Relaxed crystal structures

RbVO2 (I-42d), relaxed in r2SCAN+rVV10:
{"group": "I-42d", "cell": {"a": 5.928, "c": 7.508}, "sites": [["V", "4a", 0, 0, 0], ["Rb", "4b", 0, 0, 0.5], ["O", "8d", 0.1171, 0.25, 0.125]]}

Cs2V4O11 (C2), relaxed in r2SCAN+rVV10:
{"group": "I2", "cell": {"a": 7.485, "b": 9.873, "c": 6.891, "beta": 95.91}, "sites": [["Cs", "2a", 0, 0.5, 0], ["Cs", "2b", 0.5, 0.7444, 0], ["V", "4c", 0.2199, 0.1331, -0.0219], ["V", "4c", -0.0065, -0.1312, 0.2383], ["O", "4c", 0.155, -0.0231, 0.2138], ["O", "4c", 0.2039, -0.0285, -0.1508], ["O", "4c", 0.3605, 0.188, 0.1686], ["O", "4c", 0.2844, 0.2256, -0.2001], ["O", "2a", 0, 0.1977, 0], ["O", "2a", 0, -0.2128, 0], ["O", "2b", 0.5, 0.3938, 0]]}

VSbO4 (P1), relaxed in r2SCAN+rVV10:
{"group": "P1", "cell": {"a": 7.361, "b": 5.592, "c": 5.599, "alpha": 67.31, "beta": 98.47, "gamma": 84.67}, "sites": [["V", "1a", 0, 0, 0], ["V", "1a", 0.3178, 0.4348, 0.0858], ["V", "1a", 0.6825, 0.0758, 0.4062], ["Sb", "1a", -0.0012, 0.5155, 0.4871], ["Sb", "1a", 0.3128, 0.9454, 0.5726], ["Sb", "1a", 0.6834, 0.5809, 0.9018], ["O", "1a", 0.1925, 0.1104, 0.195], ["O", "1a", 0.1942, 0.6202, 0.6964], ["O", "1a", 0.8048, 0.8973, 0.7913], ["O", "1a", 0.8035, 0.4077, 0.2851], ["O", "1a", 0.128, 0.6254, 0.1871], ["O", "1a", 0.122, 0.1404, 0.6755], ["O", "1a", 0.8754, 0.3865, 0.7985], ["O", "1a", 0.8728, 0.8841, 0.3074], ["O", "1a", 0.4518, 0.2432, 0.4604], ["O", "1a", 0.4471, 0.7628, 0.9525], ["O", "1a", 0.546, 0.7581, 0.5229], ["O", "1a", 0.5502, 0.278, 0.0251]]}

PbVO3 (I41md), relaxed in r2SCAN+rVV10:
{"group": "I4_1md", "cell": {"a": 7.127, "c": 10.195}, "sites": [["Pb", "8b", 0, 0.2454, 0], ["V", "8b", 0, 0.2542, 0.5051], ["O", "4a", 0, 0, 0.1705], ["O", "4a", 0, 0, 0.5463], ["O", "16c", 0.1901, 0.1903, 0.3584]]}

VWO4 (I41md), relaxed in r2SCAN+rVV10:
{"group": "I4_1md", "cell": {"a": 6.588, "c": 5.959}, "sites": [["V", "4a", 0, 0, 0], ["W", "4a", 0, 0, 0.5196], ["O", "8b", 0, 0.2965, -0.0092], ["O", "8b", 0, 0.303, 0.5161]]}
